Relaxed point defects in BaLaCuTe3 (Cmcm)

Each is one defect in a periodic cell, named by the atoms that it adds and removes. Nearby atoms may have rearranged, and its site needn't be the most stable one. Unless it was free, the lattice is the bulk crystal's, which may come from another functional.

Te in place of one La atom (Ba8Cu8La7Te25, charge -3), relaxed in r2SCAN:
48
Lattice="-6.8256 -7.4741 0 4.5504 0 11.9574 -11.3761 7.4741 0" pbc="T T T"
Te -6.705 2.063 0.836
Te -11.285 2.076 0.912
Te -9.199 -5.198 0.97
Te -16.031 1.932 0.959
Ba -9.069 3.903 2.839
Ba -6.798 -3.81 2.908
Te -0.018 -0.982 2.915
Ba -11.374 -3.673 3.028
Te -9.037 -1.05 2.99
Te -13.596 -0.971 2.997
Te -4.545 -1.015 3.017
Cu -11.261 0.495 3.024
Cu -6.797 0.513 2.966
Cu -2.265 0.57 3.003
Ba -2.267 -3.717 3.108
Cu -15.933 0.46 3.123
Te -11.258 2.133 5.1
Te -6.848 2.124 5.066
Te -4.534 -5.352 5.193
Te -2.25 2.131 5.173
La 0.039 -0.025 5.872
La -9.052 -0.014 5.981
La -13.571 0.062 6.008
La -4.556 0.068 5.972
Te -2.308 -2.039 6.825
Te -9.009 5.415 6.842
Te -11.353 -2.085 6.859
Te -6.768 -2.069 6.892
Cu 2.309 -0.269 8.738
Te -13.465 1.235 8.849
Ba -11.356 3.787 8.832
Cu -11.265 -0.427 8.945
Te -0.016 1.039 8.923
Te -9.021 1.114 8.924
Ba -9.059 -3.733 9.005
Cu -6.798 -0.437 8.997
Cu -2.371 -0.45 8.96
Te -4.561 1.133 8.969
Ba -4.502 -3.8 9.057
Ba -6.865 3.911 9.303
Te 3.284 -0.834 11.016
Te -6.792 -2.011 11.1
Te -2.227 -2.049 11.054
Te -4.361 5.407 11.055
Te -9.642 4.439 11.752
La 0.315 -0.064 11.928
La -4.45 0.021 11.948
La -9.168 0.096 11.941

Te in place of one La atom (Ba8Cu8La7Te25, charge -2, atomic moments summing to 0.7 μB), loosely relaxed in r2SCAN:
48
Lattice="-6.8256 -7.4741 0 4.5504 0 11.9574 -11.3761 7.4741 0" pbc="T T T"
Te -6.702 2.067 0.832
Te -15.991 2.013 0.924
Te -11.292 2.091 0.923
Te -9.19 -5.182 0.956
Ba -9.058 3.897 2.843
Ba -6.815 -3.774 2.945
Te 0.035 -0.884 2.864
Ba -11.373 -3.672 3.032
Te -13.594 -0.956 2.995
Te -9.046 -1.034 2.99
Te -4.535 -1.011 3.012
Cu -11.276 0.507 3.037
Cu -6.798 0.518 2.962
Cu -2.268 0.593 2.989
Ba -2.223 -3.642 3.138
Cu -15.884 0.53 3.116
Te -11.282 2.133 5.134
Te -6.86 2.127 5.063
Te -4.505 -5.341 5.207
Te -2.248 2.133 5.176
La 0.028 -0.012 5.869
La -13.572 0.028 5.998
La -9.053 -0.022 5.98
La -4.568 0.076 5.972
Te -2.311 -2.056 6.786
Te -11.355 -2.089 6.879
Te -6.772 -2.077 6.891
Te -9.026 5.404 6.853
Cu 2.311 -0.277 8.736
Ba -11.413 3.721 8.757
Cu -2.365 -0.473 8.922
Te -0.01 1.019 8.928
Te -9.038 1.101 8.923
Ba -9.06 -3.746 9.011
Cu -11.257 -0.469 8.998
Cu -6.806 -0.446 8.999
Te -13.529 1.099 8.96
Te -4.558 1.117 8.964
Ba -4.518 -3.79 9.066
Ba -6.844 3.875 9.298
Te -2.231 -2.049 11.033
Te 3.318 -0.837 11.044
Te -6.786 -2.021 11.103
Te -4.353 5.398 11.099
Te -9.715 4.421 11.661
La -4.445 0.026 11.946
La 0.289 -0.043 11.945
La -9.116 0.068 11.919

Te in place of one Cu atom (Ba8Cu7La8Te25, charge +3), relaxed in r2SCAN:
48
Lattice="-6.8256 -7.4741 0 4.5504 0 11.9574 -11.3761 7.4741 0" pbc="T T T"
La -13.694 -0.032 0.017
Te -9.024 -5.268 0.803
Te -11.393 2.1 0.799
Te -6.88 2.213 0.82
Te -15.911 2.109 0.852
Te -6.783 0.176 2.914
Ba -6.767 -3.69 2.991
Te -13.69 -1.061 2.993
Te -9.532 -0.966 2.984
Te 0.004 -0.993 2.984
Te -4.046 -0.922 2.98
Cu -15.908 0.491 2.967
Cu -11.639 0.616 2.975
Cu -1.978 0.728 2.951
Ba -13.602 3.628 2.969
Ba -4.526 3.69 3.003
Ba -9.225 3.859 2.987
Te -4.55 -5.365 5.095
Te -11.404 2.106 5.149
Te -6.866 2.092 5.083
Te -2.212 2.161 5.152
La -13.714 -0.006 5.977
La 0.057 -0.023 5.969
La -9.27 -0.062 6.085
La -4.377 -0.033 6.089
Te -6.789 -2.019 6.722
Te -11.478 -2.172 6.826
Te -2.217 -2.102 6.94
Te -9.096 5.304 6.884
Ba -9.095 -3.762 8.757
Cu -6.831 -0.531 8.912
Te 0.021 1.051 8.929
Ba -4.509 -3.803 8.959
Cu -11.384 -0.589 8.993
Cu -2.29 -0.463 9.027
Cu 2.277 -0.535 9.001
Te -13.628 0.973 8.973
Te -9.108 0.978 8.982
Te -4.567 1.065 8.97
Ba -11.377 3.662 9.072
Ba -6.857 3.709 9.129
Te -6.896 -2.178 11.01
Te -4.505 5.288 11.122
Te 2.276 -2.083 11.15
Te -2.26 -1.978 11.194
La -4.712 -0.075 11.842
La 0.138 0.056 11.838
La -13.597 0.005 11.956

Te in place of one Cu atom (Ba8Cu7La8Te25, charge +1), relaxed in r2SCAN:
48
Lattice="-6.8256 -7.4741 0 4.5504 0 11.9574 -11.3761 7.4741 0" pbc="T T T"
La -9.135 -0.07 0.025
La -18.184 0.005 0.03
Te -7.025 2.419 0.479
Te -15.94 2.102 0.844
Te -11.378 2.054 0.805
Te -9.069 -5.35 0.895
Te -6.142 0.768 2.766
Ba -11.469 -3.637 2.927
Ba -6.815 -3.611 2.997
Te -4.078 -1.259 3.039
Te -9.371 -1.098 3.002
Te 0.034 -1.082 2.994
Te -13.753 -1.012 2.987
Cu -15.973 0.499 2.963
Cu -11.499 0.469 2.97
Cu -2.061 0.508 2.978
Ba -13.569 3.476 2.984
Ba -9.183 3.762 2.967
Te -4.584 -5.387 5.107
Te -2.271 2.121 5.076
Te -11.38 2.035 5.15
Te -6.949 2.216 5.256
La -9.197 -0.125 5.991
La -13.708 -0.02 5.995
La 0.002 -0.007 5.957
La -4.461 0.027 6.058
Te -6.776 -2.072 6.783
Te -11.469 -2.141 6.889
Te -2.268 -2.086 6.898
Te -9.127 5.336 6.915
Cu -6.841 -0.511 8.932
Te -9.113 0.999 8.942
Ba -2.279 3.713 8.866
Ba -4.538 -3.762 8.992
Cu -11.398 -0.505 8.987
Cu -2.308 -0.491 9.014
Cu 2.229 -0.508 9.02
Te -13.677 1.006 8.99
Te -4.568 1.035 8.999
Te -0.004 1.042 8.952
Ba -11.395 3.664 9.029
Ba -6.865 3.691 9.098
Te -6.851 -2.104 11.04
Te 2.248 -2.088 11.141
Te -4.55 5.35 11.092
Te -2.234 -2.053 11.157
La -9.124 -0.024 11.943
La 0.098 0.054 11.896

Te in place of one Cu atom (Ba8Cu7La8Te25, charge +2, atomic moments summing to 0.6 μB), relaxed in r2SCAN:
48
Lattice="-6.8256 -7.4741 0 4.5504 0 11.9574 -11.3761 7.4741 0" pbc="T T T"
La -13.675 -0.045 0.021
La -11.345 7.453 0.001
Te -9.078 -5.337 0.818
Te -15.916 2.086 0.833
Te -11.338 2.052 0.832
Te -6.875 2.187 0.824
Te -6.769 0.009 2.727
Ba -6.782 -3.7 2.942
Ba -13.588 3.609 2.931
Te -13.692 -1.049 3.008
Te -9.555 -1.031 3.035
Te -4.016 -0.959 3.019
Te 0.031 -1.013 2.995
Cu -15.906 0.492 2.962
Cu -11.625 0.611 3.03
Cu -1.953 0.707 2.986
Ba -4.593 3.64 3.068
Ba -9.169 3.813 3.084
Te -4.555 -5.346 5.08
Te -11.414 2.145 5.181
Te -2.21 2.194 5.155
Te -6.861 2.303 5.369
La -13.697 0.023 5.982
La 0.024 0.02 5.975
La -9.157 0.048 6.058
La -4.487 0.076 6.065
Te -6.795 -2.012 6.739
Te -11.411 -2.063 6.837
Te -2.271 -2.049 6.853
Te -9.113 5.383 6.869
Ba -9.103 -3.746 8.774
Ba -4.533 -3.797 8.878
Cu -6.838 -0.524 8.939
Ba -11.386 3.665 8.935
Cu -11.368 -0.529 9.007
Cu -2.297 -0.49 8.993
Cu 2.255 -0.491 8.995
Te -13.646 0.995 8.984
Te -9.097 1.007 9.014
Te -4.55 1.039 9.026
Te -0.009 1.047 8.966
Ba -6.83 3.704 8.989
Te -6.881 -2.184 11.019
Te -2.261 -2.099 11.081
Te 2.278 -2.12 11.084
Te -4.521 5.299 11.095
La -4.646 -0.148 11.896
La 0.084 -0.054 11.865

Ba in place of one Te atom (Ba9Cu8La8Te23, charge +2), loosely relaxed in r2SCAN:
48
Lattice="-6.8256 -7.4741 0 4.5504 0 11.9574 -11.3761 7.4741 0" pbc="T T T"
La -4.604 -0.05 0.048
La -11.398 7.364 0.004
La -13.601 -0.078 0.068
La -9.098 0 0.154
Te -9.186 -5.463 0.772
Te -15.858 1.987 0.768
Te -6.819 2.086 0.933
Te -11.36 2.051 0.97
Ba -6.808 -3.717 2.238
Ba -2.315 -3.699 2.949
Ba -11.372 -3.615 2.9
Te -0.033 -1.021 3.023
Cu -15.979 0.517 2.958
Cu -2.235 0.503 2.958
Ba -9.118 3.828 2.995
Te -13.65 -1.001 3.077
Cu -11.351 0.529 3.128
Cu -6.778 0.552 3.115
Te -8.982 -1.033 3.226
Te -4.584 -0.991 3.194
Te -2.103 2.248 4.986
Te -4.583 -5.397 5.106
Te -11.456 2.206 5.18
Te -6.806 2.253 5.155
Ba -6.653 -2.729 5.669
La -0.027 -0.068 6.021
La -13.622 -0.026 6.05
La -9.174 0.324 6.14
La -4.411 0.467 6.129
Te -11.207 -2.041 6.919
Te -2.518 -2.029 6.854
Te -9.119 5.387 6.876
Cu -6.787 -0.817 8.336
Cu -2.319 -0.412 8.922
Ba -11.421 3.675 8.934
Cu 2.213 -0.507 9.012
Te -13.661 0.976 9.019
Te -0.029 1.049 8.984
Ba -6.817 3.738 8.993
Cu -11.359 -0.504 9.074
Te -9.092 1.049 9.108
Te -4.567 1.046 9.138
Ba -4.496 -3.845 9.216
Ba -2.32 3.7 9.247
Te -6.767 -2.045 11.037
Te -2.284 -2.059 11.065
Te 2.203 -2.138 11.118
Te -4.568 5.341 11.195

Ba in place of one Te atom (Ba9Cu8La8Te23, charge +4), loosely relaxed in r2SCAN:
48
Lattice="-6.8256 -7.4741 0 4.5504 0 11.9574 -11.3761 7.4741 0" pbc="T T T"
La -13.678 -0.112 0.043
La -4.589 -0.035 0.045
La -11.424 7.324 -0.001
La -9.093 0.001 0.128
Te -15.919 1.978 0.681
Te -9.165 -5.435 0.796
Te -11.401 2.031 0.849
Te -6.817 2.093 0.886
Ba -6.761 -3.598 2.22
Ba -2.35 -3.686 2.779
Ba -11.396 -3.585 2.907
Cu -15.997 0.501 2.873
Ba -9.135 3.799 2.924
Te -13.698 -1.032 3.02
Te -0.037 -1.036 3.013
Cu -11.431 0.518 2.979
Cu -6.811 0.534 3.043
Cu -2.122 0.593 2.999
Te -9.018 -1.019 3.147
Te -4.525 -0.891 3.243
Te -8.654 -4.992 4.919
Te -4.572 -5.409 5.027
Te -11.595 2.21 5.049
Te -6.844 2.11 5.189
Ba -6.169 -2.636 5.916
La -13.667 -0.105 5.996
La 0.013 -0.083 5.993
La -9.389 0.34 5.956
La -4.128 0.763 5.955
Te -2.687 -1.983 6.848
Te -9.144 5.337 6.843
Te -11.172 -2.149 6.861
Cu -2.323 -0.446 8.938
Ba -11.436 3.669 8.943
Cu -11.344 -0.662 9.025
Cu 2.241 -0.585 9
Te -13.601 0.844 8.979
Te -9.143 0.998 9.002
Te -4.638 0.985 9.028
Te -0.037 1.008 8.971
Ba -6.858 3.72 8.972
Ba -2.412 3.531 9.441
Ba -4.383 -4.128 9.529
Cu -6.902 -0.098 9.54
Te 2.164 -2.169 11.116
Te -6.778 -2.141 11.051
Te -2.262 -2.043 11.088
Te -4.619 5.289 11.205

Ba in place of one Te atom (Ba9Cu8La8Te23, charge -2), relaxed in r2SCAN:
48
Lattice="-6.8256 -7.4741 0 4.5504 0 11.9574 -11.3761 7.4741 0" pbc="T T T"
La -4.584 0.012 0.073
La -9.267 0.011 0.187
Te -4.632 -5.162 0.745
Te -9.126 -5.37 0.937
Te -11.266 2.405 0.874
Te -6.868 1.995 1.12
Ba -13.691 -2.179 1.639
Cu -12.367 0.522 2.763
Cu -14.98 0.598 2.778
Te -0.042 -1.056 2.939
Cu -2.227 0.455 3.042
Ba -6.77 -3.775 3.06
Ba -2.284 -3.696 3.053
Te -8.927 -1.16 3.063
Te -4.504 -1.039 3.08
Cu -6.752 0.39 3.216
Ba -4.35 3.689 3.412
Ba -9.291 3.671 3.473
Te -4.543 -5.486 5.055
Te -11.482 1.901 5.066
Te -2.177 2.026 5.227
Te -6.793 2.067 5.256
La -13.692 -0.213 5.542
La 0.02 -0.091 5.962
La -9.067 -0.039 5.961
La -4.537 0.003 6.082
Te -11.371 -2.128 6.801
Te -6.78 -2.113 6.904
Te -2.284 -2.139 6.913
Te -9.126 5.298 6.867
Te -13.664 0.95 8.767
Ba -9.102 -3.756 8.876
Cu -11.333 -0.402 8.882
Te -9.093 1.161 8.87
Ba -4.546 -3.806 9.018
Cu -2.307 -0.49 9
Cu 2.252 -0.487 8.994
Cu -6.867 -0.401 8.951
Te -0.017 1.012 8.984
Ba -6.791 3.774 9.012
Ba -0.066 -3.762 9.092
Te -4.56 1.057 9.078
Te -6.917 -2.039 11.034
Te -4.478 5.539 11.007
Te -2.361 -2.027 11.145
Te 2.271 -2.042 11.103
La -2.257 -7.388 11.904
La -9.034 0.469 11.937

Ba in place of one Te atom (Ba9Cu8La8Te23, charge +3, atomic moments summing to 0.3 μB), loosely relaxed in r2SCAN:
48
Lattice="-6.8256 -7.4741 0 4.5504 0 11.9574 -11.3761 7.4741 0" pbc="T T T"
La -4.592 -0.039 0.036
La -13.605 -0.091 0.058
La -9.097 -0.005 0.15
Te -15.874 1.99 0.7
Te -9.181 -5.439 0.762
Te -11.366 2.056 0.935
Te -6.815 2.097 0.903
Ba -6.793 -3.667 2.184
Ba -2.336 -3.697 2.895
Ba -11.373 -3.599 2.9
Cu -16.006 0.524 2.879
Te -0.042 -1.028 3.006
Cu -2.188 0.559 2.953
Ba -9.116 3.819 2.972
Te -13.676 -1.012 3.054
Cu -11.395 0.522 3.059
Cu -6.793 0.539 3.058
Te -8.978 -1.044 3.203
Te -4.544 -0.934 3.205
Te -1.949 2.367 4.937
Te -4.595 -5.411 5.056
Te -11.517 2.194 5.128
Te -6.826 2.186 5.156
Ba -6.435 -2.66 5.761
La -13.649 -0.067 6.031
La -0.005 -0.086 6.01
La -4.26 0.619 6.025
La -9.274 0.325 6.054
Te -2.618 -2.012 6.847
Te -11.195 -2.099 6.887
Te -9.126 5.357 6.862
Cu -2.335 -0.455 8.944
Ba -11.423 3.664 8.938
Cu -11.358 -0.569 9.032
Cu 2.201 -0.542 8.997
Te -13.642 0.919 8.992
Te -0.053 1.023 8.972
Ba -6.832 3.738 8.996
Cu -6.863 -0.44 9.078
Te -9.086 1.017 9.066
Te -4.619 1 9.101
Ba -2.359 3.607 9.345
Ba -4.454 -3.991 9.368
Te -6.76 -2.123 11.084
Te -2.268 -2.064 11.094
Te 2.184 -2.148 11.106
Te -4.578 5.337 11.191
La -6.865 7.355 11.943

Ba in place of one La atom (Ba9Cu8La7Te24, charge -1), relaxed in r2SCAN:
48
Lattice="-6.8256 -7.4741 0 4.5504 0 11.9574 -11.3761 7.4741 0" pbc="T T T"
La -9.097 0.002 0.004
La -4.536 -0.01 0.025
Te -9.21 -5.32 0.947
Te -11.362 2.098 0.852
Te -6.822 2.085 0.866
Te -15.805 2.167 0.922
Te -13.654 -1.023 2.942
Ba -11.394 -3.695 3.044
Ba -6.821 -3.748 2.957
Ba -2.245 -3.676 3.035
Te -9.088 -1.048 2.98
Te -4.557 -1.045 3.012
Cu -15.896 0.536 3.019
Cu -11.342 0.491 2.957
Cu -6.806 0.491 2.964
Cu -2.291 0.523 3.047
Ba -9.101 3.78 2.971
Te 0.002 -1.032 3.099
Te -4.543 -5.349 5.146
Te -11.36 2.071 5.095
Te -6.84 2.074 5.107
Te -2.275 2.124 5.174
La -13.662 -0.023 5.934
La -9.107 -0.02 5.959
La -4.546 0.023 5.976
La 0.009 0.03 6.02
Te -11.376 -2.118 6.778
Te -6.808 -2.075 6.845
Te -9.112 5.35 6.793
Te -2.299 -2.062 6.857
Te -13.655 1.034 8.846
Cu -11.371 -0.526 8.912
Cu 2.25 -0.536 8.921
Te -9.095 1.043 8.93
Ba -11.412 3.684 8.912
Ba -2.262 3.693 8.905
Ba -4.547 -3.787 8.978
Cu -6.844 -0.488 8.986
Cu -2.304 -0.488 9.002
Te -4.56 1.048 8.969
Te 0.007 1.03 9.01
Ba -6.834 3.759 8.989
Te 2.151 -2.159 11.023
Te -4.441 5.317 11.006
Te -6.828 -2.083 11.08
Te -2.295 -2.1 11.099
Ba -13.652 0 11.949
La -9.126 0.016 11.92

Ba in place of one Cu atom (Ba9Cu7La8Te24, charge +1), loosely relaxed in r2SCAN:
48
Lattice="-6.8256 -7.4741 0 4.5504 0 11.9574 -11.3761 7.4741 0" pbc="T T T"
La -13.68 -0.029 0.022
Te -6.855 2.292 0.456
Te -9.074 -5.319 0.825
Te -15.902 2.104 0.837
Te -11.36 2.107 0.815
Ba -6.796 -3.816 2.977
Te -9.574 -1.256 3.012
Te -4.075 -1.207 2.971
Te -13.684 -1.012 3.011
Te 0.034 -1.006 2.964
Ba -6.838 0.287 2.955
Cu -15.915 0.494 2.964
Cu -11.502 0.572 2.963
Cu -2.102 0.599 2.953
Ba -13.55 3.574 2.984
Ba -4.684 3.62 2.968
Ba -9.135 3.874 2.98
Te -4.541 -5.375 5.106
Te -11.351 2.104 5.139
Te -2.26 2.126 5.109
Te -6.828 2.27 5.488
La 0.031 -0.004 5.948
La -13.673 0.01 6.005
La -9.206 -0.012 6.11
La -4.401 -0.034 6.056
Te -6.802 -2.04 6.758
Te -11.412 -2.081 6.897
Te -2.214 -2.114 6.925
Te -9.118 5.399 6.868
Cu -6.834 -0.501 8.928
Te 0.011 1.062 8.916
Ba -6.835 3.69 8.943
Ba -2.288 3.708 8.938
Ba -4.536 -3.755 8.983
Cu -11.399 -0.472 8.998
Cu -2.286 -0.496 9.017
Cu 2.256 -0.478 8.987
Te -9.109 1.031 9.021
Te -4.546 1.033 8.96
Te -13.658 1.067 8.97
Ba -11.365 3.701 9.04
Te -6.863 -2.102 11.022
Te -9.057 5.377 11.071
Te -4.57 5.379 11.081
Te -2.261 -2.011 11.205
La 0.142 0.022 11.829
La -13.621 0.015 11.936
La -4.68 -0.031 11.866

La in place of one Te atom (Ba8Cu8La9Te23, charge +1, atomic moments summing to 0.8 μB), loosely relaxed in r2SCAN:
48
Lattice="-6.8256 -7.4741 0 4.5504 0 11.9574 -11.3761 7.4741 0" pbc="T T T"
La -13.579 -0.16 0.038
La -4.608 -0.079 0.101
La -9.064 -0.094 0.228
Te -15.797 1.967 0.714
Te -9.181 -5.516 0.841
Te -11.362 2.026 0.922
Te -6.825 2.033 1.005
Ba -6.744 -3.84 2.241
Ba -2.304 -3.653 2.912
Ba -11.363 -3.591 2.942
Cu -16.016 0.569 2.942
Ba -9.151 3.779 3.018
Te -13.781 -1.005 3.087
Te -0.018 -0.968 3.067
Cu -2.167 0.606 3.111
Cu -11.91 0.758 3.081
Cu -6.738 0.538 3.195
Te -8.744 -1.228 3.27
Te -4.528 -0.966 3.265
Te -4.615 -5.29 5.102
Te -2.045 2.412 5.124
Te -11.457 2.191 5.171
Te -6.839 2.295 5.175
La -6.504 -2.597 5.461
La -13.655 0.027 6.062
La -0.025 0.015 6.084
La -9.112 0.174 6.102
La -4.423 0.516 6.179
Te -11.372 -2.04 6.865
Te -2.466 -1.969 6.873
Te -9.143 5.411 6.882
Cu -6.704 -0.98 7.842
Ba -11.418 3.665 8.927
Ba -6.837 3.675 8.946
Ba -9.076 -3.675 9
Cu -11.428 -0.498 9.012
Cu 2.216 -0.501 9.019
Cu -2.287 -0.426 9.006
Te -13.705 1.025 9.041
Ba -4.554 -3.754 9.132
Te -9.132 0.986 9.064
Te -0.02 1.037 9.077
Te -4.529 1.028 9.199
Te 2.223 -2.152 11.122
Te -2.267 -2.133 11.101
Te -4.564 5.3 11.109
Te -6.747 -2.23 11.311
La -6.819 7.34 11.954

La in place of one Te atom (Ba8Cu8La9Te23, charge +3), relaxed in r2SCAN:
48
Lattice="-6.8256 -7.4741 0 4.5504 0 11.9574 -11.3761 7.4741 0" pbc="T T T"
La -13.586 -0.147 0.022
La -11.394 7.343 0.014
La -4.62 -0.102 0.094
La -9.082 -0.09 0.211
Te -15.805 1.956 0.71
Te -9.231 -5.478 0.825
Te -11.356 2.021 0.919
Te -6.832 2.028 1
Ba -6.748 -3.785 2.141
Ba -2.309 -3.636 2.86
Cu -16.006 0.587 2.947
Ba -11.388 -3.607 2.981
Cu -1.89 0.776 3.045
Ba -9.143 3.785 2.996
Te -13.757 -0.996 3.084
Te 0.013 -0.966 3.081
Cu -11.881 0.765 3.084
Cu -6.768 0.511 3.187
Te -8.791 -1.221 3.331
Te -4.635 -1.061 3.3
Te -4.647 -5.226 5.102
Te -1.987 2.426 5.12
Te -11.511 2.24 5.172
Te -6.827 2.225 5.211
La -6.562 -2.627 5.479
La -13.662 0.001 6.067
La 0.003 -0.021 6.097
La -9.248 0.313 6.109
La -4.345 0.52 6.144
Te -2.484 -1.98 6.844
Te -11.274 -2.049 6.873
Te -9.124 5.394 6.89
Cu -6.587 -1.047 8.089
Cu -2.31 -0.421 8.95
Cu -11.395 -0.532 9.035
Cu 2.222 -0.517 9.035
Te -13.668 0.96 9.043
Ba -11.425 3.678 8.957
Ba -6.851 3.692 8.997
Ba -4.479 -3.879 9.131
Te -9.16 1.033 9.071
Te -0.027 1.021 9.073
Te -4.599 0.968 9.167
Ba -2.337 3.665 9.174
Te -6.744 -2.084 10.933
Te -2.3 -2.097 11.059
Te 2.209 -2.151 11.151
Te -4.581 5.307 11.163

La in place of one Te atom (Ba8Cu8La9Te23, charge +5), loosely relaxed in r2SCAN:
48
Lattice="-6.8256 -7.4741 0 4.5504 0 11.9574 -11.3761 7.4741 0" pbc="T T T"
La -4.479 0.163 0.009
La -9.075 0.116 0.083
Te -15.951 2.06 0.641
Te -11.408 2.088 0.791
Te -6.771 2.181 0.85
Te -9.051 -5.399 1.028
Ba -6.715 -3.453 2.392
Cu -15.961 0.328 2.612
Ba -13.71 3.774 2.728
Te -13.668 -1.027 2.947
Cu -11.393 0.558 2.938
Ba -9.139 3.788 2.897
Ba -11.356 -3.539 2.977
Te -0.039 -1.067 2.953
Te -9.036 -0.934 3.048
Cu -6.756 0.62 3.028
Te -4.479 -0.832 3.088
Cu -2.126 0.541 3.143
Te -4.609 -5.69 4.785
Te -11.578 2.187 5.045
Te -6.86 2.198 5.139
Te -1.865 2.392 5.129
La -9.335 0.301 5.891
La -4.335 0.577 5.895
La -0.173 -0.386 5.964
La -13.594 -0.187 5.981
La -6.018 -3.856 6.575
Te -3.006 -2.29 6.849
Te -9.177 5.331 6.846
Te -11.186 -2.146 6.854
Te 0.238 1.308 8.698
Cu -3.028 -0.824 8.926
Cu 2.311 -0.489 8.927
Te -13.591 0.893 8.91
Te -9.135 0.995 8.935
Cu -11.382 -0.613 9.001
Te -4.679 1.099 8.967
Ba -11.412 3.607 9.006
Ba -6.891 3.765 8.984
Ba -2.407 3.625 9.381
Cu -6.887 -0.054 9.51
Ba -4.234 -4.064 9.967
Te -6.77 -2.07 11.04
Te 2.146 -2.053 11.061
Te -2.124 -1.856 11.096
Te -4.616 5.339 11.178
La -9.13 -0.034 11.945
La -6.848 7.375 11.899

La in place of one Te atom (Ba8Cu8La9Te23, charge -1), loosely relaxed in r2SCAN:
48
Lattice="-6.8256 -7.4741 0 4.5504 0 11.9574 -11.3761 7.4741 0" pbc="T T T"
La -13.578 -0.148 0.047
La -11.373 7.371 0.025
La -4.612 -0.095 0.126
La -9.098 -0.069 0.198
Te -9.21 -5.523 0.85
Te -15.79 1.978 0.777
Te -11.355 2.029 0.967
Te -6.829 2.021 1.031
Ba -6.819 -3.828 2.223
Ba -2.288 -3.7 2.956
Ba -11.372 -3.636 2.959
Cu -15.98 0.531 2.966
Ba -9.123 3.796 3.04
Te -13.708 -0.997 3.102
Te -0.034 -0.96 3.085
Cu -11.562 0.574 3.124
Cu -2.237 0.615 3.126
Te -8.876 -1.152 3.245
Te -4.554 -1.004 3.246
Cu -6.76 0.526 3.22
Te -4.599 -5.297 5.118
Te -2.125 2.384 5.148
Te -11.399 2.192 5.169
Te -6.833 2.308 5.182
La -6.607 -2.683 5.259
La -13.62 0.062 6.076
La -0.031 0.073 6.093
La -9.079 0.163 6.176
La -4.484 0.416 6.218
Te -11.398 -2.005 6.92
Te -2.354 -1.971 6.875
Te -9.125 5.45 6.891
Cu -6.842 -1.371 7.484
Ba -0.036 -3.728 8.913
Ba -6.818 3.688 8.943
Ba -4.597 -3.655 8.981
Ba -9.043 -3.646 8.954
Cu 2.229 -0.483 9.048
Cu -2.259 -0.399 8.991
Cu -11.448 -0.432 9.052
Te 0.007 1.046 9.105
Te -13.721 1.077 9.066
Te -9.203 1.101 9.124
Te -4.441 1.112 9.217
Te 2.248 -2.154 11.137
Te -2.302 -2.125 11.077
Te -4.565 5.327 11.118
Te -6.754 -2.23 11.317

La in place of one Te atom (Ba8Cu8La9Te23, charge -3), relaxed in r2SCAN:
48
Lattice="-6.8256 -7.4741 0 4.5504 0 11.9574 -11.3761 7.4741 0" pbc="T T T"
La -9.12 -0.121 0.003
La -11.33 7.342 0.047
La -13.68 -0.338 0.512
Te -6.826 1.994 0.684
Te -9.022 -5.488 0.763
Te -11.482 1.874 0.925
Te -15.89 1.878 1.058
Ba -11.258 -3.79 2.552
Ba -9.227 3.64 2.556
Cu -6.789 0.455 2.838
Ba -6.808 -3.748 2.893
Te -4.555 -1.03 2.93
Cu -2.279 0.441 2.923
Ba -2.316 -3.763 2.988
Te -0.13 -1.157 2.988
Te -8.986 -1.072 3.004
Cu -12.337 0.515 3.249
Cu -14.933 0.522 3.301
La -6.804 5.528 4.401
Te -6.844 2.19 4.894
Te -2.28 2.138 4.992
Te -4.639 -5.081 5.22
Te -11.236 2.408 5.154
La -4.559 0.088 5.896
La 0.107 0.073 5.854
La -9.206 0.114 5.98
La -13.614 0.468 6.042
Te -11.437 -2.052 6.829
Te -6.872 -1.978 6.783
Te -2.258 -1.967 6.774
Te -8.976 5.496 6.844
Ba -11.326 3.73 8.744
Ba -9.103 -3.726 8.847
Ba -4.555 -3.696 8.754
Cu -11.433 -0.438 8.933
Cu -2.296 -0.448 8.922
Cu 2.313 -0.38 8.949
Te 0.006 1.063 8.903
Ba -6.858 3.643 8.946
Cu -6.849 -0.478 8.954
Te -4.566 1.032 8.955
Te -9.129 0.946 9.13
Te -13.621 1.136 9.124
Te -6.822 -2.192 11.025
Te -2.261 -2.152 10.961
Te -9.113 5.343 10.979
Te -4.568 5.274 11.019
La 0.013 -0.069 11.867

La in place of one Te atom (Ba8Cu8La9Te23, charge +2, atomic moments summing to 0.4 μB), relaxed in r2SCAN:
48
Lattice="-6.8256 -7.4741 0 4.5504 0 11.9574 -11.3761 7.4741 0" pbc="T T T"
La -11.392 7.338 0.016
La -13.567 -0.15 0.056
La -4.603 -0.11 0.108
La -9.076 -0.108 0.225
Te -15.803 1.96 0.701
Te -9.199 -5.514 0.82
Te -11.353 2.022 0.919
Te -6.825 2.012 0.987
Ba -6.753 -3.801 2.172
Ba -11.362 -3.576 2.903
Ba -2.304 -3.643 2.874
Cu -16.015 0.583 2.942
Cu -2.068 0.629 3.041
Ba -9.141 3.805 2.958
Te -13.765 -0.974 3.105
Te 0 -0.978 3.077
Cu -11.874 0.773 3.095
Cu -6.744 0.538 3.208
Te -8.763 -1.213 3.315
Te -4.587 -1.027 3.284
Te -4.627 -5.264 5.101
Te -6.819 2.34 5.148
Te -2.028 2.371 5.084
Te -11.481 2.253 5.17
La -6.601 -2.704 5.516
La -13.628 0.019 6.085
La -0.02 -0.026 6.091
La -9.151 0.32 6.063
La -4.425 0.515 6.123
Te -11.244 -2.026 6.882
Te -2.501 -1.979 6.858
Te -9.114 5.411 6.895
Cu -6.734 -0.811 7.79
Ba -11.407 3.651 8.942
Cu -11.413 -0.502 9.024
Cu 2.223 -0.523 9.049
Cu -2.308 -0.425 8.966
Ba -6.818 3.701 8.965
Te -13.695 1.01 9.055
Te -9.082 0.963 9.064
Te -0.024 1.005 9.078
Ba -4.559 -3.786 9.16
Te -4.602 0.957 9.171
Ba -2.284 3.683 9.191
Te 2.226 -2.176 11.141
Te -2.277 -2.121 11.068
Te -4.566 5.316 11.147
Te -6.755 -2.241 11.336
